Relaxed structures from a DFT study of In on Si's site at the 90° Shockley partial in Si (Fd-3m)

They can include metastable forms and reference structures, such as a clean host or a free molecule. Learned potentials proposed many of the starting structures, and made any amorphous part.

The defect in the dipole's cell (InSi575, charge -1), relaxed in r2SCAN:
576
Lattice="18.8433 -18.9121 -0.0004 21.0148 18.9121 -0.0003 0 0 15.3992" pbc="T T T"
Si 23.083 -12.99 0.045
Si 18.671 -12.201 0.042
Si 25.255 -12.158 0.035
Si 11.947 -9.826 0.037
Si 14.18 -9.031 0.002
Si 9.703 -5.788 0.05
Si 26.253 9.052 0.002
Si 21.785 9.851 -0.001
Si 28.493 9.854 0.037
Si 15.167 12.168 0.035
Si 21.751 12.212 0.043
Si 17.339 13.003 0.045
Si 21.008 -16.15 0.107
Si 16.562 -15.347 0.099
Si 16.457 -12.986 0.053
Si 7.473 -6.658 0.056
Si 9.693 -3.372 0.069
Si 31.768 -2.875 0.125
Si 5.064 -2.748 0.113
Si 35.368 2.764 0.117
Si 8.645 2.897 0.128
Si 30.905 3.431 0.099
Si 4.34 3.569 0.104
Si 30.761 5.816 0.058
Si 32.969 6.699 0.058
Si 23.966 13.001 0.053
Si 17.238 15.356 0.104
Si 23.867 15.36 0.098
Si 19.415 16.163 0.108
Si 37.941 -0.391 0.199
Si 2.478 0.404 0.2
Si 4.735 -0.392 0.265
Si 35.684 0.405 0.264
Si 31.309 -0.596 0.531
Si 9.087 0.618 0.534
Si 29.038 -0.653 1.409
Si 11.358 0.627 1.421
Si 15.744 -0.396 1.685
Si 22.42 -0.381 1.744
Si 18.006 0.396 1.745
Si 24.682 0.41 1.679
Si 26.369 -5.926 1.838
Si 26.433 -3.59 1.794
Si 13.148 -3.472 1.822
Si 19.901 -3.538 1.821
Si 28.657 -2.925 1.797
Si 15.449 -2.74 1.814
Si 22.136 -2.732 1.808
Si 18.283 2.745 1.808
Si 24.95 2.764 1.844
Si 11.774 2.909 1.78
Si 13.989 3.594 1.797
Si 20.518 3.55 1.82
Si 14.053 5.932 1.838
Si 15.3 -9.83 1.932
Si 21.947 -9.844 1.916
Si 28.52 -9.799 1.86
Si 17.53 -9.049 1.919
Si 24.143 -9.039 1.904
Si 30.738 -6.792 1.854
Si 17.562 -6.686 1.874
Si 24.164 -6.696 1.86
Si 13.085 -5.851 1.879
Si 19.794 -5.897 1.863
Si 27.204 3.544 1.939
Si 20.63 5.91 1.863
Si 27.319 5.892 1.915
Si 16.258 6.703 1.861
Si 22.864 6.701 1.875
Si 9.685 6.797 1.856
Si 16.28 9.047 1.904
Si 22.897 9.064 1.919
Si 11.904 9.805 1.859
Si 25.129 9.85 1.932
Si 18.476 9.854 1.916
Si 17.699 -16.139 2.033
Si 19.895 -15.347 2.024
Si 13.103 -13.004 1.989
Si 19.787 -12.991 1.974
Si 15.326 -12.199 1.974
Si 21.984 -12.197 1.964
Si 10.814 -9.022 1.962
Si 10.827 -6.618 1.963
Si 32.914 -5.978 1.963
Si 6.316 -5.887 1.986
Si 32.851 -3.646 2.035
Si 6.242 -3.514 2.024
Si 34.983 -2.757 2.039
Si 8.463 -2.648 2.031
Si 5.437 2.769 2.04
Si 7.565 3.661 2.04
Si 7.507 5.992 1.966
Si 29.596 6.625 1.964
Si 29.609 9.03 1.964
Si 18.438 12.209 1.963
Si 25.103 12.22 1.971
Si 20.636 13.004 1.974
Si 20.531 15.359 2.024
Si 22.728 16.154 2.031
Si 1.406 -0.398 2.118
Si 39.013 0.411 2.118
Si 32.032 2.682 2.061
Si 34.231 3.536 2.055
Si 34.617 -0.411 2.212
Si 5.802 0.422 2.214
Si 8.082 -0.311 2.393
Si 32.34 0.328 2.384
Si 12.373 -0.304 3.416
Si 28.038 0.325 3.396
Si 25.75 -0.393 3.583
Si 14.667 0.404 3.584
Si 29.654 -3.771 3.739
Si 16.551 -3.538 3.746
Si 23.204 -3.527 3.736
Si 18.812 -2.75 3.742
Si 25.426 -2.738 3.709
Si 12.023 -2.645 3.739
Si 19.081 -0.399 3.677
Si 21.335 0.41 3.676
Si 14.996 2.747 3.712
Si 17.217 3.539 3.737
Si 10.771 3.757 3.73
Si 18.642 -9.837 3.848
Si 25.226 -9.826 3.834
Si 27.422 -9.052 3.788
Si 20.856 -9.045 3.836
Si 14.198 -6.665 3.809
Si 20.886 -6.687 3.792
Si 27.425 -6.733 3.766
Si 29.648 -6.071 3.775
Si 16.452 -5.9 3.793
Si 23.1 -5.884 3.78
Si 28.379 2.67 3.768
Si 21.585 2.763 3.754
Si 23.837 3.548 3.759
Si 17.323 5.896 3.78
Si 23.967 5.915 3.799
Si 10.779 6.062 3.768
Si 12.998 6.738 3.766
Si 19.538 6.7 3.792
Si 26.216 6.712 3.826
Si 13.001 9.057 3.786
Si 19.57 9.059 3.836
Si 15.197 9.836 3.832
Si 21.785 9.853 3.848
Si 16.462 -12.983 3.905
Si 23.083 -12.991 3.895
Si 18.675 -12.197 3.894
Si 25.255 -12.159 3.885
Si 11.93 -9.846 3.886
Si 14.169 -9.045 3.852
Si 7.474 -6.653 3.906
Si 9.704 -5.785 3.9
Si 9.694 -3.369 3.919
Si 30.727 3.382 3.917
Si 30.719 5.798 3.902
Si 32.95 6.667 3.907
Si 26.245 9.082 3.868
Si 28.493 9.861 3.888
Si 15.166 12.17 3.882
Si 21.751 12.213 3.893
Si 17.339 13.003 3.894
Si 23.966 13.001 3.902
Si 23.867 15.36 3.947
Si 21.008 -16.15 3.958
Si 16.579 -15.342 3.96
Si 31.773 -2.886 3.975
Si 5.064 -2.747 3.962
Si 2.478 0.405 4.049
Si 35.393 2.765 3.982
Si 8.646 2.897 3.976
Si 4.34 3.569 3.954
Si 17.239 15.355 3.954
Si 19.416 16.162 3.957
Si 4.735 -0.392 4.115
Si 37.943 -0.393 4.05
Si 35.688 0.403 4.114
Si 31.331 -0.605 4.374
Si 9.087 0.619 4.383
Si 29.054 -0.614 5.251
Si 11.357 0.628 5.271
Si 15.742 -0.396 5.535
Si 24.675 0.408 5.533
Si 26.433 -3.584 5.643
Si 28.648 -2.898 5.624
Si 22.413 -0.383 5.595
Si 18.003 0.395 5.596
Si 11.773 2.909 5.629
Si 13.987 3.593 5.644
Si 28.521 -9.8 5.71
Si 30.742 -6.799 5.709
Si 17.56 -6.689 5.723
Si 24.166 -6.692 5.71
Si 13.083 -5.853 5.729
Si 19.793 -5.898 5.712
Si 26.372 -5.923 5.686
Si 13.147 -3.473 5.672
Si 19.901 -3.539 5.67
Si 15.447 -2.741 5.664
Si 22.137 -2.733 5.657
Si 18.272 2.745 5.663
Si 24.968 2.755 5.665
Si 27.277 3.481 5.694
Si 20.503 3.553 5.679
Si 14.053 5.93 5.685
Si 20.626 5.912 5.715
Si 27.334 5.866 5.733
Si 16.257 6.704 5.709
Si 22.86 6.704 5.727
Si 9.686 6.797 5.706
Si 11.906 9.799 5.713
Si 13.092 -13.015 5.838
Si 19.789 -12.99 5.824
Si 15.319 -12.207 5.822
Si 21.986 -12.195 5.814
Si 15.295 -9.836 5.782
Si 21.949 -9.841 5.766
Si 17.526 -9.052 5.768
Si 10.813 -9.024 5.812
Si 24.145 -9.035 5.754
Si 10.826 -6.619 5.813
Si 32.916 -5.981 5.814
Si 6.316 -5.883 5.836
Si 7.507 5.991 5.816
Si 29.595 6.629 5.815
Si 16.28 9.048 5.751
Si 29.608 9.035 5.814
Si 22.894 9.068 5.771
Si 18.475 9.855 5.765
Si 25.122 9.866 5.791
Si 18.438 12.209 5.813
Si 25.1 12.232 5.827
Si 20.636 13.005 5.823
Si 17.708 -16.138 5.889
Si 19.902 -15.346 5.879
Si 32.855 -3.648 5.887
Si 6.242 -3.512 5.874
Si 34.985 -2.757 5.889
Si 8.463 -2.647 5.881
Si 31.957 2.663 5.881
Si 5.44 2.769 5.888
Si 34.183 3.524 5.878
Si 7.568 3.66 5.889
Si 20.531 15.36 5.874
Si 22.727 16.156 5.879
Si 1.407 -0.397 5.968
Si 39.014 0.411 5.969
Si 34.616 -0.409 6.062
Si 5.803 0.422 6.064
Si 8.083 -0.31 6.243
Si 32.333 0.322 6.238
Si 12.371 -0.305 7.266
Si 28.05 0.314 7.257
Si 25.752 -0.393 7.433
Si 14.664 0.405 7.434
Si 19.081 -0.398 7.527
Si 21.335 0.41 7.526
Si 27.424 -9.049 7.637
Si 20.886 -6.688 7.642
Si 27.427 -6.73 7.615
Si 29.646 -6.053 7.615
Si 16.451 -5.901 7.643
Si 23.1 -5.884 7.63
Si 29.649 -3.747 7.575
Si 16.551 -3.538 7.595
Si 23.204 -3.527 7.586
Si 18.812 -2.749 7.59
Si 25.427 -2.737 7.561
Si 12.022 -2.646 7.589
Si 14.987 2.748 7.564
Si 28.396 2.657 7.593
Si 21.602 2.763 7.592
Si 17.204 3.541 7.587
Si 23.866 3.548 7.597
Si 10.772 3.756 7.581
Si 17.32 5.898 7.63
Si 23.969 5.913 7.645
Si 10.779 6.06 7.618
Si 13 6.73 7.616
Si 19.534 6.703 7.643
Si 13.006 9.047 7.635
Si 23.085 -12.99 7.745
Si 18.672 -12.199 7.742
Si 25.257 -12.157 7.734
Si 11.928 -9.848 7.737
Si 18.639 -9.839 7.697
Si 25.227 -9.824 7.683
Si 14.168 -9.047 7.702
Si 20.854 -9.046 7.685
Si 14.197 -6.666 7.658
Si 9.703 -5.787 7.75
Si 26.225 6.68 7.663
Si 19.566 9.061 7.686
Si 26.251 9.063 7.704
Si 15.199 9.833 7.682
Si 21.781 9.855 7.699
Si 28.492 9.86 7.738
Si 15.169 12.167 7.732
Si 21.749 12.215 7.743
Si 17.341 13.003 7.744
Si 21.018 -16.149 7.807
Si 16.557 -15.347 7.799
Si 16.457 -12.986 7.753
Si 7.472 -6.654 7.756
Si 9.693 -3.371 7.769
Si 31.775 -2.886 7.826
Si 5.064 -2.746 7.813
Si 35.358 2.76 7.816
Si 8.646 2.896 7.827
Si 30.73 3.379 7.776
Si 4.347 3.57 7.804
Si 30.716 5.797 7.753
Si 32.948 6.664 7.757
Si 23.961 13.012 7.753
Si 17.24 15.355 7.804
Si 23.865 15.368 7.798
Si 19.416 16.163 7.807
Si 37.941 -0.391 7.9
Si 2.479 0.404 7.9
Si 4.736 -0.391 7.965
Si 35.683 0.403 7.966
Si 31.33 -0.607 8.232
Si 9.087 0.619 8.233
Si 29.057 -0.619 9.118
Si 11.358 0.628 9.121
Si 15.74 -0.396 9.384
Si 22.413 -0.383 9.444
Si 18.001 0.395 9.444
Si 24.676 0.407 9.384
Si 30.744 -6.805 9.543
Si 26.372 -5.924 9.535
Si 26.433 -3.586 9.494
Si 13.146 -3.473 9.522
Si 19.9 -3.539 9.519
Si 28.65 -2.905 9.477
Si 15.447 -2.741 9.513
Si 22.136 -2.733 9.506
Si 18.272 2.746 9.503
Si 24.968 2.754 9.516
Si 11.772 2.909 9.482
Si 27.277 3.478 9.509
Si 13.986 3.593 9.499
Si 20.503 3.553 9.513
Si 14.053 5.931 9.538
Si 15.294 -9.837 9.631
Si 21.949 -9.842 9.615
Si 28.521 -9.801 9.558
Si 17.526 -9.053 9.617
Si 24.144 -9.036 9.603
Si 17.559 -6.69 9.572
Si 24.166 -6.692 9.559
Si 13.083 -5.853 9.579
Si 19.792 -5.898 9.562
Si 20.627 5.912 9.561
Si 27.334 5.864 9.583
Si 16.257 6.704 9.561
Si 22.861 6.704 9.574
Si 9.686 6.796 9.555
Si 16.279 9.048 9.604
Si 22.894 9.068 9.617
Si 11.908 9.795 9.554
Si 18.475 9.856 9.617
Si 25.123 9.865 9.626
Si 17.707 -16.139 9.725
Si 19.901 -15.346 9.72
Si 13.091 -13.016 9.688
Si 19.789 -12.99 9.672
Si 15.318 -12.208 9.672
Si 21.985 -12.196 9.663
Si 10.812 -9.025 9.663
Si 10.825 -6.62 9.662
Si 32.918 -5.985 9.661
Si 6.316 -5.884 9.686
Si 32.857 -3.654 9.737
Si 6.242 -3.512 9.725
Si 34.984 -2.758 9.739
Si 8.463 -2.647 9.731
Si 31.956 2.661 9.745
Si 5.44 2.769 9.74
Si 34.182 3.523 9.729
Si 7.568 3.66 9.741
Si 7.508 5.991 9.665
Si 29.594 6.628 9.667
Si 29.607 9.034 9.664
Si 18.438 12.21 9.664
Si 25.1 12.231 9.667
Si 20.635 13.005 9.675
Si 20.53 15.361 9.725
Si 22.727 16.156 9.732
Si 1.406 -0.397 9.819
Si 39.013 0.412 9.818
Si 34.614 -0.41 9.915
Si 5.803 0.422 9.914
Si 8.083 -0.31 10.093
Si 32.33 0.318 10.097
Si 12.372 -0.305 11.116
Si 28.046 0.314 11.116
Si 25.75 -0.395 11.285
Si 14.666 0.404 11.285
Si 29.66 -3.784 11.41
Si 16.55 -3.538 11.444
Si 23.201 -3.528 11.435
Si 18.811 -2.75 11.439
Si 25.423 -2.74 11.409
Si 12.023 -2.645 11.439
Si 19.078 -0.399 11.374
Si 21.331 0.41 11.373
Si 14.995 2.747 11.414
Si 28.379 2.666 11.421
Si 21.585 2.763 11.429
Si 17.216 3.539 11.437
Si 23.837 3.548 11.435
Si 10.771 3.757 11.433
Si 18.641 -9.838 11.546
Si 25.225 -9.827 11.532
Si 27.422 -9.054 11.485
Si 20.855 -9.046 11.534
Si 14.197 -6.666 11.508
Si 20.885 -6.688 11.491
Si 27.426 -6.736 11.463
Si 29.653 -6.081 11.455
Si 16.451 -5.901 11.492
Si 23.099 -5.885 11.479
Si 17.323 5.896 11.48
Si 23.969 5.914 11.492
Si 10.778 6.062 11.469
Si 12.998 6.737 11.467
Si 19.537 6.7 11.493
Si 26.219 6.707 11.502
Si 13.002 9.056 11.487
Si 19.569 9.059 11.536
Si 26.246 9.079 11.541
Si 15.197 9.835 11.534
Si 21.784 9.853 11.549
Si 16.577 -15.344 11.639
Si 16.461 -12.984 11.601
Si 23.083 -12.991 11.594
Si 18.674 -12.198 11.591
Si 25.255 -12.16 11.584
Si 11.929 -9.848 11.587
Si 14.168 -9.046 11.552
Si 7.474 -6.655 11.605
Si 9.704 -5.785 11.599
Si 9.694 -3.37 11.619
Si 30.723 3.381 11.636
Si 30.717 5.796 11.605
Si 32.949 6.664 11.608
Si 28.493 9.859 11.588
Si 15.167 12.169 11.584
Si 21.751 12.213 11.593
Si 17.339 13.003 11.596
Si 23.966 13.002 11.603
Si 23.867 15.361 11.648
Si 21.008 -16.15 11.656
Si 31.776 -2.897 11.674
Si 5.064 -2.747 11.663
Si 37.941 -0.392 11.75
Si 2.478 0.405 11.75
Si 35.389 2.763 11.652
Si 8.646 2.897 11.678
Si 4.34 3.569 11.653
Si 17.238 15.356 11.655
Si 19.415 16.163 11.658
Si 4.735 -0.392 11.815
Si 35.685 0.404 11.816
Si 31.327 -0.621 12.086
Si 9.087 0.619 12.083
Si 29.05 -0.688 12.943
Si 11.358 0.627 12.971
Si 15.743 -0.396 13.234
Si 24.671 0.408 13.233
Si 26.422 -3.599 13.342
Si 28.647 -2.954 13.299
Si 22.412 -0.382 13.291
Si 18.005 0.395 13.295
Si 24.947 2.761 13.337
Si 11.774 2.909 13.331
Si 27.203 3.52 13.274
Si 13.988 3.594 13.347
Si 28.52 -9.8 13.41
Si 30.739 -6.794 13.404
Si 17.561 -6.688 13.422
Si 24.162 -6.699 13.408
Si 13.084 -5.852 13.428
Si 19.793 -5.898 13.411
Si 26.367 -5.933 13.383
Si 13.148 -3.472 13.371
Si 19.9 -3.539 13.368
Si 15.449 -2.741 13.364
Si 22.134 -2.733 13.356
Si 18.282 2.745 13.359
Si 20.518 3.55 13.371
Si 14.053 5.932 13.387
Si 20.63 5.91 13.412
Si 27.321 5.873 13.405
Si 16.258 6.703 13.41
Si 22.864 6.7 13.425
Si 9.685 6.797 13.406
Si 11.905 9.803 13.41
Si 13.099 -13.01 13.537
Si 19.787 -12.991 13.523
Si 15.323 -12.203 13.52
Si 21.984 -12.198 13.513
Si 15.298 -9.832 13.48
Si 21.946 -9.845 13.465
Si 17.529 -9.05 13.466
Si 10.813 -9.024 13.513
Si 24.142 -9.041 13.452
Si 10.826 -6.62 13.511
Si 32.915 -5.982 13.515
Si 6.316 -5.886 13.536
Si 7.507 5.992 13.516
Si 29.595 6.617 13.522
Si 16.28 9.047 13.453
Si 29.608 9.025 13.514
Si 22.897 9.064 13.468
Si 18.476 9.854 13.466
Si 25.129 9.851 13.482
Si 18.438 12.209 13.514
Si 25.103 12.221 13.522
Si 20.636 13.004 13.524
Si 17.7 -16.139 13.581
Si 19.895 -15.347 13.574
Si 32.854 -3.65 13.592
Si 6.242 -3.514 13.574
Si 34.982 -2.755 13.589
Si 8.463 -2.648 13.581
Si 32.015 2.678 13.578
Si 5.437 2.769 13.589
Si 34.221 3.527 13.555
Si 7.565 3.661 13.59
Si 20.53 15.36 13.574
Si 22.727 16.154 13.581
Si 1.407 -0.398 13.668
Si 39.014 0.412 13.668
Si 34.61 -0.407 13.764
Si 5.802 0.422 13.764
Si 8.082 -0.311 13.943
Si 32.329 0.331 13.942
Si 28.011 0.161 14.925
Si 12.372 -0.305 14.966
Si 25.729 -0.442 15.126
Si 14.666 0.404 15.135
Si 19.085 -0.396 15.226
Si 21.34 0.412 15.225
Si 27.422 -9.05 15.337
Si 20.878 -6.696 15.341
Si 27.425 -6.73 15.315
Si 29.645 -6.055 15.316
Si 16.458 -5.894 15.342
Si 23.09 -5.9 15.329
Si 29.646 -3.751 15.276
Si 16.556 -3.533 15.295
Si 23.187 -3.549 15.285
Si 25.399 -2.768 15.26
Si 18.816 -2.746 15.29
Si 12.023 -2.646 15.289
In 28.457 2.648 15.311
Si 14.995 2.748 15.263
Si 21.612 2.764 15.291
Si 17.216 3.539 15.287
Si 23.876 3.547 15.297
Si 10.771 3.756 15.281
Si 17.323 5.896 15.33
Si 23.972 5.91 15.345
Si 10.779 6.061 15.318
Si 12.998 6.736 15.317
Si 19.538 6.699 15.342
Si 13.002 9.055 15.337
Si 18.637 -9.842 15.397
Si 25.226 -9.825 15.383
Si 20.85 -9.052 15.385
Si 14.205 -6.655 15.358
Si 26.229 6.67 15.36
Si 19.57 9.058 15.386
Si 15.197 9.834 15.383
